Relaxed structures from a DFT study of interstitial H in a stack of amorphous Ta2O5 between TiN(001) electrodes

They can include metastable forms and reference structures, such as a clean host or a free molecule. Learned potentials proposed many of the starting structures, and made any amorphous part.

A periodic cell (HN65O100Ta40Ti65), relaxed in r2SCAN:
271
Lattice="10.79 0 0 0 10.79 0 -0.1678 -0.109 26.7477" pbc="T T T"
Ti 10.1 0.864 0.037
N 1.407 1.351 0.009
N 3.066 3.817 0.021
Ti 5.126 4.261 0.031
N 0.58 5.487 0.037
Ti 2.707 5.837 0.019
Ti 0.146 7.561 0.05
Ti 8.465 9.28 0.036
N 10.504 9.643 -0.002
Ti 5.965 0.061 0.08
N 8.041 0.495 0.066
Ti 7.639 2.574 0.073
N 7.203 4.667 0.061
N 4.716 6.304 0.075
Ti 6.701 6.66 0.07
Ti 4.263 8.411 0.089
Ti 1.789 10.133 0.083
N 3.875 10.474 0.124
Ti 9.692 3.024 2.028
Ti 8.881 7.123 2.016
N 10.111 0.926 2.113
Ti 1.405 1.344 2.147
N 3.471 1.756 2.107
Ti 5.556 2.149 2.099
N 7.619 2.578 2.133
N 0.987 3.421 2.08
N 5.136 4.235 2.112
Ti 7.215 4.645 2.142
N 9.286 5.075 2.106
Ti 0.571 5.493 2.103
N 2.64 5.896 2.107
N 6.788 6.735 2.088
N 0.156 7.565 2.127
Ti 2.224 7.975 2.1
Ti 6.351 8.826 2.053
N 8.45 9.216 2.084
Ti 10.518 9.639 2.112
N 1.802 10.058 2.133
N 5.963 0.094 2.156
Ti 8.042 0.512 2.162
Ti 3.053 3.822 2.15
Ti 4.706 6.305 2.15
N 4.292 8.395 2.156
Ti 3.875 10.488 2.168
N 8.038 0.505 4.25
Ti 10.114 0.914 4.242
N 1.394 1.342 4.234
N 5.549 2.164 4.242
Ti 7.632 2.586 4.215
N 9.698 3.006 4.201
Ti 0.966 3.411 4.21
N 3.052 3.829 4.222
Ti 5.13 4.243 4.236
N 7.213 4.664 4.212
N 0.565 5.493 4.248
Ti 2.638 5.905 4.232
N 4.715 6.324 4.234
Ti 6.793 6.75 4.209
N 8.868 7.15 4.194
Ti 0.139 7.577 4.224
N 2.225 7.98 4.23
N 6.381 8.809 4.231
Ti 8.451 9.211 4.208
Ti 1.799 10.052 4.215
Ti 5.968 0.089 4.267
Ti 3.476 1.759 4.262
Ti 9.289 5.089 4.252
Ti 4.315 8.395 4.263
N 10.521 9.637 4.265
N 3.886 10.469 4.28
Ti 8.037 0.498 6.341
Ti 1.393 1.335 6.318
N 0.968 3.41 6.339
Ti 3.036 3.829 6.295
N 5.127 4.254 6.315
Ti 7.219 4.672 6.281
N 9.278 5.081 6.334
Ti 4.718 6.35 6.329
N 0.151 7.567 6.349
N 1.808 10.055 6.336
N 5.972 0.086 6.386
N 10.109 0.931 6.362
N 3.469 1.763 6.356
Ti 5.575 2.159 6.398
N 7.632 2.587 6.35
Ti 9.683 3.002 6.353
Ti 0.557 5.492 6.423
N 2.643 5.908 6.354
N 6.791 6.748 6.353
Ti 8.862 7.162 6.351
Ti 2.222 7.98 6.353
N 4.306 8.396 6.4
Ti 6.39 8.823 6.376
N 8.452 9.222 6.382
Ti 3.89 10.464 6.4
Ti 10.526 9.634 6.453
Ti 5.13 4.342 8.333
N 7.206 4.664 8.313
Ti 10.092 0.972 8.446
N 1.396 1.349 8.409
Ti 3.364 1.873 8.405
Ti 7.703 2.658 8.428
Ti 0.947 3.375 8.438
N 3.028 3.841 8.373
Ti 9.222 5.086 8.391
Ti 2.673 5.874 8.415
Ti 0.188 7.538 8.424
N 2.236 7.966 8.426
Ti 1.78 10.059 8.43
Ti 6.119 0.059 8.469
N 8.057 0.534 8.481
N 5.568 2.204 8.478
N 9.7 3.02 8.455
N 0.566 5.474 8.542
N 4.701 6.322 8.461
Ti 6.783 6.733 8.493
N 8.862 7.139 8.453
Ti 4.319 8.298 8.504
N 6.387 8.794 8.5
Ti 8.406 9.162 8.536
N 10.5 9.628 8.517
N 3.895 10.488 8.522
O 3.607 1.727 10.448
O 4.837 4.095 10.367
O 6.694 6.186 10.441
O 5.825 0.307 10.51
Ta 5.688 2.275 10.531
O 9.342 5.124 10.537
O 1.795 10.015 10.513
Ta 3.671 10.56 10.517
Ta 0.522 5.352 10.633
O 0.445 7.551 10.636
Ta 10.588 9.719 10.569
O 10.37 0.867 10.697
O 7.365 3.225 10.679
O 0.918 3.387 10.679
O 2.526 5.685 10.741
O 4.257 8.693 10.693
O 8.664 9.197 10.698
H 1.36 7.739 10.915
Ta 7.689 5.194 11.568
Ta 4.068 5.093 11.754
Ta 0.489 2.053 12.029
O 5.427 2.043 12.444
O 4.559 6.747 12.371
O 8.21 6.962 12.356
O 4.269 10.562 12.537
O 6.021 4.633 12.625
O 0.178 5.219 12.597
O 10.315 9.334 12.562
O 1.48 0.615 12.653
Ta 8.306 8.784 12.671
Ta 4.289 8.58 12.765
O 6.344 9.179 12.768
O 2.397 8.752 12.944
O 9.721 2.5 12.963
O 8.007 0.15 13.136
O 3.362 4.09 13.102
Ta 6.052 0.466 13.239
O 1.233 3.093 13.626
O 8.361 4.559 13.564
Ta 1.081 9.867 13.896
Ta 10.368 4.248 14.089
O 7.091 2.212 14.27
Ta 6.596 4.173 14.445
O 8.678 8.525 14.538
O 10.373 0.238 14.557
O 4.444 8.193 14.616
Ta 8.794 1.206 14.699
Ta 2.724 3.832 14.942
O 6.102 6.009 14.901
O 5.515 0.058 14.958
O 0.511 8.373 14.951
O 9.951 5.929 15.057
O 4.898 3.607 15.277
O 2.112 10.506 15.331
O 3.355 5.622 15.362
O 9.495 2.902 15.513
O 0.94 4.25 15.667
Ta 9.821 7.587 15.777
O 2.882 2.183 15.861
Ta 4.702 6.853 15.932
O 7.884 0.254 15.989
O 7.161 4.143 16.429
Ta 6.065 10.585 16.828
Ta 2.163 0.771 16.945
O 0.504 1.585 16.949
O 8.103 7.355 16.858
O 5.442 8.714 16.968
O 5.782 1.693 17.212
Ta 10.362 3.336 17.325
Ta 5.516 3.502 17.343
O 3.336 7.339 17.301
O 5.664 5.844 17.447
O 9.272 4.942 17.533
O -0.062 7.761 17.536
O 4.086 10.684 17.467
Ta 7.608 5.844 17.728
O 3.679 3.843 17.763
O 1.867 9.74 17.892
Ta 3.664 8.88 18.239
O 1.003 4.038 18.277
O 10.063 10.226 18.444
O 7.212 10.43 18.362
O 9.506 2.626 18.798
O 2.332 1.558 18.852
Ta 0.443 8.781 19.043
O 6.099 3.688 19.117
Ta 2.566 3.74 19.299
O 7.79 6.383 19.532
O 2.422 8.18 19.733
O 4.964 8.903 19.652
Ta 8.585 10.328 19.667
O 2.739 5.413 19.986
O 9.415 8.555 20.001
O 0.362 7.074 20.276
O 6.026 1.05 20.387
O 1.028 10.363 20.362
O 3.841 2.814 20.501
O 9.74 4.814 20.53
Ta 2.121 0.959 20.718
O 9.218 0.957 20.724
Ta 9.295 6.621 20.714
Ta 9.416 2.9 20.784
O 1.217 2.95 20.798
O 7.361 9.567 20.94
Ta 5.719 2.88 20.972
Ta 5.533 10.076 21.004
O 3.658 0.029 21.109
O 7.673 3.155 21.133
Ta 2.172 6.846 21.25
O 5.6 4.525 22.075
O 3.822 6.506 22.114
O 1.115 5.423 22.227
O 8.886 6.819 22.489
O 1.507 1.328 22.614
O 9.992 2.988 22.639
O 5.506 1.97 22.688
O 1.849 8.065 22.678
O 5.445 9.243 22.676
O 10.348 9.822 22.744
Ta 1.356 3.645 22.793
O 3.118 3.912 23.036
Ta 4.639 5.358 23.441
Ta 0.468 0.119 23.722
O 5.855 6.694 24.195
Ta 9.026 6.954 24.492
O 7.874 8.544 24.464
Ta 5.899 8.775 24.489
Ta 5.386 1.918 24.555
Ta 9.333 3.027 24.625
O 0.679 3.422 24.604
O 9.02 5.001 24.58
O 2.842 6.044 24.644
Ta 2.113 7.81 24.579
O 9.927 1.057 24.702
O 7.497 2.483 24.684
O 5.106 3.954 24.749
O 0.061 7.397 24.662
O 5.858 -0.027 24.766
O 3.574 1.599 24.782
O 3.965 8.463 24.759
O 1.615 9.815 24.765
N 8.684 7.047 26.61
N 6.17 8.666 26.637
Ti 3.258 1.625 26.687
N 5.4 2.037 26.732
N 9.539 2.902 26.663
Ti 0.901 3.343 26.717
Ti 9.098 4.979 26.726
N 2.05 7.863 26.71

A periodic cell (HN65O100Ta40Ti65), relaxed in r2SCAN:
271
Lattice="10.79 0 0 0 10.79 0 -0.1678 -0.109 26.7477" pbc="T T T"
Ti 10.1 0.858 0.041
N 1.409 1.345 0.017
N 3.066 3.815 0.021
Ti 5.128 4.253 0.03
N 0.583 5.482 0.044
Ti 2.711 5.837 0.013
Ti 8.465 9.272 0.037
N 10.506 9.639 0.002
Ti 5.97 0.059 0.082
N 8.043 0.49 0.066
Ti 7.639 2.575 0.072
N 7.204 4.661 0.059
N 4.715 6.3 0.08
Ti 6.702 6.657 0.073
Ti 0.149 7.557 0.057
Ti 4.262 8.411 0.092
Ti 1.791 10.124 0.084
N 3.874 10.469 0.125
Ti 9.697 3.021 2.029
Ti 8.881 7.116 2.021
N 10.114 0.921 2.113
N 3.472 1.753 2.11
Ti 5.555 2.145 2.102
N 7.62 2.573 2.131
N 0.99 3.415 2.086
Ti 3.052 3.822 2.147
N 5.135 4.232 2.112
Ti 7.215 4.644 2.139
N 9.289 5.07 2.108
Ti 0.574 5.49 2.108
N 2.641 5.892 2.116
N 6.788 6.73 2.09
N 0.157 7.561 2.131
Ti 2.228 7.969 2.107
Ti 6.353 8.818 2.051
N 8.451 9.21 2.085
Ti 10.521 9.633 2.117
N 1.804 10.054 2.142
N 5.963 0.088 2.156
Ti 8.043 0.504 2.163
Ti 1.407 1.34 2.15
Ti 4.704 6.303 2.154
N 4.293 8.39 2.164
Ti 3.875 10.478 2.169
N 8.039 0.501 4.249
Ti 10.115 0.914 4.24
N 1.395 1.339 4.232
N 5.552 2.159 4.241
Ti 7.633 2.579 4.211
N 9.699 2.999 4.2
Ti 0.973 3.403 4.229
N 3.055 3.821 4.221
Ti 5.128 4.238 4.234
N 7.215 4.656 4.21
N 4.716 6.318 4.237
Ti 6.798 6.747 4.205
N 8.868 7.143 4.192
Ti 0.134 7.573 4.225
N 6.384 8.805 4.23
Ti 8.449 9.207 4.211
Ti 1.799 10.052 4.239
Ti 5.969 0.081 4.263
Ti 3.477 1.755 4.264
Ti 9.294 5.075 4.263
N 0.566 5.489 4.254
Ti 2.637 5.897 4.262
N 2.224 7.976 4.264
Ti 4.321 8.392 4.282
N 10.522 9.632 4.272
N 3.887 10.466 4.285
Ti 8.045 0.504 6.335
Ti 1.386 1.329 6.312
N 7.635 2.58 6.344
Ti 9.676 3.001 6.347
Ti 3.041 3.833 6.299
N 5.129 4.247 6.312
Ti 7.217 4.653 6.275
N 9.278 5.075 6.335
Ti 4.718 6.347 6.332
N 6.794 6.739 6.349
Ti 8.861 7.145 6.336
N 1.81 10.051 6.345
N 5.975 0.08 6.38
N 10.113 0.919 6.376
N 3.471 1.756 6.353
Ti 5.586 2.149 6.388
N 0.969 3.413 6.357
Ti 0.557 5.504 6.41
N 2.644 5.903 6.365
N 0.146 7.56 6.358
Ti 2.222 7.975 6.361
N 4.309 8.39 6.412
Ti 6.387 8.824 6.377
N 8.454 9.215 6.38
Ti 3.891 10.452 6.405
Ti 10.533 9.612 6.459
Ti 5.149 4.327 8.329
N 7.209 4.65 8.311
N 1.389 1.356 8.432
Ti 3.389 1.878 8.399
Ti 7.7 2.646 8.427
N 3.035 3.83 8.389
Ti 9.221 5.048 8.387
Ti 2.687 5.787 8.402
Ti 1.771 10.159 8.416
Ti 6.114 0.077 8.467
N 8.06 0.529 8.48
Ti 10.081 0.982 8.476
N 5.572 2.197 8.474
N 9.699 3.002 8.463
Ti 0.956 3.333 8.45
N 4.709 6.31 8.457
Ti 6.808 6.713 8.494
N 8.847 7.128 8.453
Ti 0.038 7.519 8.457
N 2.241 7.958 8.537
Ti 4.443 8.308 8.49
N 6.398 8.79 8.522
Ti 8.383 9.179 8.537
N 10.503 9.636 8.506
N 3.898 10.482 8.521
N 0.564 5.46 8.576
H 2.275 7.974 9.56
O 3.613 1.727 10.441
O 4.849 4.088 10.358
O 6.701 6.18 10.437
O 5.831 0.306 10.508
Ta 5.7 2.272 10.539
O 9.341 5.098 10.523
O 1.807 10.007 10.501
Ta 3.677 10.568 10.52
O 0.258 7.514 10.575
Ta 10.638 9.511 10.562
O 10.393 0.802 10.67
O 7.376 3.205 10.667
O 0.868 3.438 10.662
Ta 0.502 5.564 10.678
O 2.524 5.676 10.718
O 4.261 8.695 10.683
O 8.659 9.224 10.697
Ta 7.714 5.206 11.571
Ta 4.072 5.09 11.738
Ta 0.435 2.037 11.911
O 8.219 6.973 12.341
O 5.425 2.045 12.442
O 4.538 6.747 12.369
O 4.275 10.568 12.528
O 6.027 4.638 12.608
O 0.168 5.302 12.601
O 10.319 9.328 12.574
O 1.473 0.662 12.652
Ta 8.308 8.801 12.666
Ta 4.286 8.581 12.768
O 6.343 9.185 12.767
O 9.73 2.515 12.938
O 2.413 8.789 12.964
O 8.008 0.155 13.134
O 3.377 4.082 13.081
Ta 6.054 0.467 13.241
O 8.364 4.569 13.547
O 1.22 3.146 13.599
Ta 1.081 9.912 13.873
Ta 10.385 4.247 14.07
O 7.09 2.22 14.259
Ta 6.593 4.181 14.433
O 8.673 8.526 14.53
O 10.369 0.255 14.558
O 4.454 8.197 14.617
Ta 8.793 1.222 14.694
Ta 2.704 3.825 14.914
O 6.099 6.013 14.887
O 0.51 8.408 14.946
O 5.514 0.063 14.957
O 9.964 5.933 15.052
O 4.901 3.612 15.267
O 3.346 5.618 15.341
O 2.109 10.524 15.33
O 9.495 2.921 15.499
O 0.936 4.254 15.666
Ta 9.838 7.597 15.759
O 2.877 2.196 15.853
Ta 4.688 6.842 15.92
O 7.884 0.27 15.985
O 7.162 4.154 16.419
O 8.113 7.363 16.849
Ta 6.068 10.592 16.827
Ta 2.161 0.777 16.94
O 0.502 1.593 16.945
O 5.441 8.727 16.972
O 5.783 1.701 17.206
Ta 10.363 3.347 17.317
Ta 5.518 3.51 17.331
O 3.333 7.347 17.29
O 5.663 5.852 17.434
O 9.272 4.948 17.531
O -0.056 7.762 17.532
O 4.087 10.695 17.465
Ta 7.611 5.856 17.715
O 3.683 3.849 17.765
O 1.872 9.746 17.891
Ta 3.67 8.887 18.23
O 1.004 4.045 18.274
O 10.068 10.228 18.441
O 7.218 10.44 18.359
O 9.51 2.633 18.794
O 2.329 1.565 18.853
Ta 0.445 8.78 19.036
O 6.098 3.691 19.11
Ta 2.566 3.74 19.294
O 7.793 6.391 19.524
O 2.425 8.179 19.729
O 4.963 8.909 19.65
Ta 8.59 10.332 19.663
O 2.736 5.412 19.989
O 9.418 8.559 19.999
O 0.362 7.075 20.275
O 6.023 1.052 20.381
O 1.031 10.363 20.361
O 3.841 2.818 20.5
O 9.739 4.819 20.529
Ta 2.121 0.961 20.718
O 9.225 0.96 20.721
Ta 9.293 6.625 20.71
Ta 9.42 2.902 20.779
O 1.214 2.952 20.799
O 7.362 9.574 20.936
Ta 5.721 2.882 20.96
Ta 5.533 10.079 21.002
O 3.659 0.033 21.112
O 7.676 3.154 21.126
Ta 2.174 6.85 21.244
O 5.603 4.523 22.073
O 3.821 6.504 22.114
O 1.114 5.425 22.228
O 8.886 6.82 22.488
O 1.508 1.328 22.614
O 9.992 2.99 22.638
O 5.51 1.969 22.683
O 1.852 8.062 22.682
O 5.448 9.241 22.675
O 10.351 9.82 22.745
Ta 1.355 3.649 22.79
O 3.118 3.912 23.034
Ta 4.639 5.353 23.436
Ta 0.472 0.118 23.722
O 5.853 6.691 24.194
Ta 5.384 1.914 24.547
Ta 9.028 6.951 24.49
O 7.875 8.539 24.465
Ta 5.899 8.769 24.486
Ta 9.336 3.024 24.624
O 0.68 3.42 24.604
O 9.023 4.999 24.579
O 2.841 6.041 24.648
Ta 2.112 7.808 24.581
O 9.931 1.054 24.703
O 7.499 2.478 24.685
O 5.105 3.95 24.749
O 0.061 7.394 24.665
O 5.858 -0.031 24.767
O 3.575 1.595 24.782
O 3.965 8.459 24.762
O 1.617 9.814 24.768
N 8.686 7.042 26.61
N 6.169 8.662 26.636
Ti 3.259 1.617 26.692
N 5.403 2.032 26.73
N 9.54 2.898 26.664
Ti 0.901 3.343 26.712
Ti 9.097 4.974 26.726
N 2.051 7.859 26.721

A periodic cell (HN65O100Ta40Ti65), relaxed in r2SCAN:
271
Lattice="10.79 0 0 0 10.79 0 -0.1678 -0.109 26.7477" pbc="T T T"
Ti 10.097 0.857 0.04
N 1.408 1.346 0.014
N 3.064 3.814 0.02
Ti 5.124 4.255 0.033
N 0.578 5.482 0.044
Ti 2.709 5.838 0.017
Ti 8.463 9.274 0.038
N 10.501 9.639 0.001
Ti 5.966 0.061 0.083
N 8.04 0.49 0.069
Ti 7.638 2.577 0.075
N 7.204 4.664 0.061
N 4.716 6.3 0.076
Ti 6.702 6.654 0.074
Ti 0.145 7.557 0.057
Ti 4.261 8.409 0.096
Ti 1.787 10.127 0.084
N 3.873 10.473 0.122
Ti 9.69 3.022 2.028
Ti 8.878 7.116 2.021
N 10.11 0.925 2.115
N 3.47 1.754 2.106
Ti 5.557 2.147 2.101
N 7.619 2.574 2.137
N 0.985 3.417 2.083
Ti 3.051 3.82 2.149
N 5.136 4.233 2.113
Ti 7.215 4.646 2.144
N 9.286 5.071 2.113
Ti 0.567 5.488 2.11
N 2.64 5.891 2.111
Ti 4.707 6.302 2.148
N 6.787 6.731 2.095
N 0.154 7.561 2.131
Ti 2.225 7.968 2.107
Ti 6.353 8.82 2.061
N 8.45 9.211 2.09
Ti 10.517 9.633 2.118
N 1.8 10.054 2.133
N 5.963 0.089 2.155
Ti 8.042 0.507 2.161
Ti 1.402 1.343 2.151
N 4.291 8.391 2.158
Ti 3.872 10.482 2.166
N 8.036 0.503 4.248
Ti 10.108 0.919 4.247
N 1.394 1.338 4.232
N 5.547 2.16 4.24
Ti 7.632 2.578 4.218
N 9.699 2.999 4.201
Ti 0.967 3.407 4.219
N 3.052 3.823 4.221
Ti 5.128 4.242 4.233
N 7.212 4.657 4.215
Ti 2.64 5.901 4.244
N 4.714 6.319 4.234
Ti 6.79 6.746 4.218
N 8.867 7.145 4.226
Ti 0.14 7.571 4.223
N 2.224 7.977 4.229
N 6.381 8.805 4.235
Ti 8.453 9.216 4.227
Ti 1.794 10.049 4.218
Ti 5.97 0.082 4.26
Ti 3.478 1.756 4.26
Ti 9.293 5.073 4.281
N 0.565 5.491 4.256
Ti 4.311 8.388 4.259
N 10.521 9.633 4.273
N 3.884 10.468 4.278
Ti 8.034 0.486 6.339
Ti 1.401 1.327 6.312
N 3.468 1.759 6.35
N 7.632 2.579 6.343
Ti 3.03 3.813 6.294
N 5.124 4.25 6.309
Ti 7.22 4.672 6.286
N 9.277 5.075 6.348
Ti 4.725 6.341 6.333
Ti 2.223 7.985 6.338
N 1.809 10.05 6.335
N 5.968 0.084 6.376
N 10.111 0.918 6.378
Ti 5.562 2.158 6.386
Ti 9.69 3.006 6.352
N 0.967 3.412 6.357
Ti 0.547 5.503 6.407
N 2.642 5.905 6.356
N 6.79 6.744 6.362
Ti 8.858 7.152 6.356
N 0.153 7.559 6.356
N 4.305 8.393 6.395
Ti 6.391 8.819 6.378
N 8.452 9.216 6.395
Ti 3.89 10.471 6.395
Ti 10.532 9.608 6.456
Ti 5.132 4.32 8.328
N 7.2 4.648 8.312
N 1.401 1.351 8.417
Ti 3.377 1.869 8.403
Ti 7.689 2.604 8.415
N 3.027 3.835 8.371
Ti 9.217 4.968 8.381
Ti 2.702 5.875 8.409
N 2.25 7.966 8.436
Ti 1.797 10.06 8.427
Ti 6.083 0.065 8.462
N 8.057 0.537 8.499
Ti 10.096 0.992 8.471
N 5.559 2.202 8.471
N 9.705 2.991 8.477
Ti 0.963 3.35 8.457
N 4.692 6.313 8.48
Ti 6.683 6.714 8.483
N 8.858 7.129 8.546
Ti 0.289 7.545 8.46
Ti 4.306 8.316 8.506
N 6.381 8.796 8.494
Ti 8.369 9.298 8.52
N 10.507 9.628 8.505
N 3.9 10.494 8.517
N 0.568 5.455 8.578
H 8.842 7.162 9.569
O 3.615 1.732 10.442
O 4.848 4.097 10.358
O 6.731 6.185 10.429
O 5.831 0.311 10.506
Ta 5.691 2.276 10.536
O 9.346 5.106 10.513
O 1.816 10.025 10.517
Ta 3.682 10.564 10.524
O 0.247 7.505 10.58
Ta 10.672 9.502 10.557
O 10.399 0.796 10.668
O 7.37 3.218 10.682
O 0.87 3.432 10.662
Ta 0.527 5.56 10.68
O 2.526 5.662 10.732
O 4.278 8.701 10.688
O 8.675 9.205 10.676
Ta 7.713 5.174 11.567
Ta 4.074 5.084 11.75
Ta 0.435 2.029 11.909
O 8.231 6.971 12.327
O 5.429 2.045 12.44
O 4.542 6.745 12.364
O 4.278 10.569 12.531
O 6.024 4.637 12.614
O 0.169 5.298 12.599
O 10.326 9.327 12.569
O 1.475 0.665 12.663
Ta 8.315 8.793 12.657
Ta 4.292 8.581 12.76
O 6.351 9.186 12.761
O 9.732 2.511 12.938
O 2.42 8.788 12.969
O 8.014 0.156 13.129
O 3.38 4.068 13.088
Ta 6.06 0.467 13.237
O 8.365 4.566 13.537
O 1.22 3.146 13.604
Ta 1.084 9.906 13.872
Ta 10.387 4.244 14.068
O 7.093 2.22 14.258
Ta 6.596 4.179 14.439
O 8.676 8.52 14.522
O 10.369 0.249 14.561
O 4.465 8.192 14.612
Ta 8.797 1.218 14.691
Ta 2.703 3.823 14.918
O 6.107 6.012 14.89
O 0.512 8.402 14.944
O 5.518 0.062 14.954
O 9.96 5.93 15.05
O 4.905 3.611 15.27
O 3.35 5.617 15.339
O 2.107 10.52 15.334
O 9.496 2.921 15.497
O 0.935 4.256 15.667
Ta 9.838 7.595 15.756
O 2.879 2.194 15.855
Ta 4.691 6.842 15.917
O 7.886 0.268 15.983
O 7.166 4.151 16.422
O 8.115 7.365 16.849
Ta 6.07 10.593 16.824
Ta 2.161 0.774 16.94
O 0.503 1.593 16.946
O 5.443 8.727 16.972
O 5.784 1.701 17.206
Ta 10.363 3.346 17.317
Ta 5.519 3.51 17.334
O 3.336 7.346 17.287
O 5.665 5.85 17.435
O 9.274 4.95 17.53
O -0.054 7.762 17.53
O 4.087 10.695 17.462
Ta 7.614 5.858 17.715
O 3.684 3.846 17.767
O 1.873 9.746 17.894
Ta 3.672 8.886 18.228
O 1.004 4.042 18.274
O 10.07 10.227 18.441
O 7.22 10.441 18.357
O 9.509 2.635 18.794
O 2.328 1.562 18.855
Ta 0.446 8.777 19.035
O 6.097 3.69 19.113
Ta 2.565 3.735 19.294
O 7.794 6.39 19.524
O 2.426 8.174 19.726
O 4.962 8.91 19.65
Ta 8.591 10.331 19.661
O 2.735 5.408 19.99
O 9.417 8.557 19.997
O 0.361 7.074 20.277
O 6.022 1.052 20.381
O 1.032 10.359 20.364
O 3.841 2.816 20.503
O 9.738 4.819 20.533
Ta 2.12 0.958 20.721
O 9.222 0.959 20.719
Ta 9.292 6.625 20.714
Ta 9.419 2.902 20.78
O 1.213 2.95 20.801
O 7.361 9.573 20.933
Ta 5.72 2.881 20.962
Ta 5.533 10.079 21.003
O 3.659 0.032 21.116
O 7.675 3.153 21.129
Ta 2.174 6.847 21.242
O 5.601 4.523 22.075
O 3.819 6.504 22.116
O 1.114 5.424 22.229
O 8.886 6.822 22.492
O 1.506 1.327 22.616
O 9.99 2.988 22.639
O 5.51 1.968 22.685
O 1.85 8.064 22.678
O 5.449 9.238 22.675
O 10.347 9.821 22.745
Ta 1.353 3.648 22.791
O 3.116 3.912 23.037
Ta 4.637 5.352 23.438
Ta 0.468 0.118 23.723
O 5.852 6.693 24.195
Ta 5.392 1.916 24.549
Ta 9.026 6.95 24.496
O 7.873 8.541 24.471
Ta 5.897 8.769 24.486
Ta 9.335 3.024 24.627
O 0.676 3.42 24.605
O 9.02 4.998 24.581
O 2.838 6.041 24.648
Ta 2.112 7.808 24.574
O 9.926 1.054 24.705
O 7.496 2.478 24.685
O 5.107 3.951 24.749
O 0.061 7.393 24.667
O 5.858 -0.032 24.768
O 3.578 1.597 24.782
O 3.963 8.46 24.763
O 1.612 9.812 24.767
N 8.684 7.044 26.619
N 6.167 8.662 26.637
Ti 3.257 1.617 26.68
N 5.399 2.033 26.732
N 9.539 2.899 26.666
Ti 0.901 3.345 26.716
Ti 9.097 4.976 26.724
N 2.048 7.86 26.711
